TiAlPt10P2 (I4/mmm)

This crystal was modelled from TiPt5P (P4/mmm; itself a constructed crystal) by replacing 50% of the Ti by Al in an ordered pattern.

Method
Structure relaxed by r2SCAN in the program VASP. Also run on that structure: the hybrid HSE06 (VASP). Relaxed separately: the machine-learned potential MACE-MPA-0 and mBEEF (VASP).

Computing times, on virtual CPUs of a shared Intel Xeon server
Method | k-points | One run
r2SCAN (VASP) | 6×6×6 | not given
r2SCAN (GPAW) | 6×6×6 | 9.3 min on 8 CPUs
revTPSS (VASP) | 6×6×6 | not given
mBEEF (VASP) | 6×6×6 | not given
HSE06 (VASP) | 6×6×6 | not given
MACE-MPA-0 | n/a | under 1 s on 1 CPU
PBEsol+DMFT (w2dynamics) | 6×6×6 | not given
One run is the wall time to compute the 14-atom cell from scratch, at fixed geometry with those k-points, plus any analysis of its bands, orbitals and charges, which differs between methods. HSE06 (VASP) takes its exact exchange from every second k-point along each axis. DMFT's k-points and times are for primitive cells, which can have fewer atoms, and one run covers its bands and all the iterations of its loop.

The formation energy's elemental references include orthorhombic P. HSE06 tends to make a metal's bands too wide and its moments too large, so a GGA is often nearer to measurement. mBEEF is a meta-GGA that was fitted to molecules, solids and adsorption together. The density of states is a broadened average over interpolated bands, and can be 20% or more from the value at the Fermi level itself.

Structure
The crystal is tetragonal (I4/mmm). Its primitive cell in POSCAR format:
TiAlPt10P2
1.0
3.9311 -3.9311 0
3.9311 3.9311 0
-3.9311 0 6.8405
P Al Ti Pt
2 1 1 10
Direct
0.25 0.75 0.5
0.75 0.25 0.5
0 0 0
0.5 0.5 0
0 0.5 0
0.5 0 0
0.3948 0.8928 0.2876
0.8928 0.3948 0.2876
0.6052 0.1072 0.7124
0.1072 0.6052 0.7124
0.8928 0.8928 0.2876
0.3948 0.3948 0.2876
0.1072 0.1072 0.7124
0.6052 0.6052 0.7124

Properties
Property | r2SCAN | HSE06 | MACE-MPA-0 | mBEEF
Formation energy (eV/atom) | −0.695 | n/a | −0.652 | −0.746
Volume per atom (Å³) | 15.10 | n/a | 15.28 | 14.52
Bulk modulus (GPa) | n/a | n/a | 219 | n/a
Density of states within 0.4 eV of E_F (states/eV per atom) | 0.41 | 0.30 | n/a | 0.39

It has no band gap in r2SCAN, and the states at the Fermi level are mainly Pt d and Ti d. It has none in HSE06 either. Dynamical mean-field theory (PBEsol+DMFT in w2dynamics; U = 3.7 eV and J = 0.57 eV on Ti d; a static U of 2 eV on P p) describes the paramagnet at 600 K. Such results depend on U and J, and some true Mott insulators stay metals. The paramagnet is a Fermi liquid. It has a mass enhancement of 1.1 and no large unscreened d moment.

Stability
At 0 K, MACE-MPA-0 finds no imaginary vibration in a supercell of 56 atoms.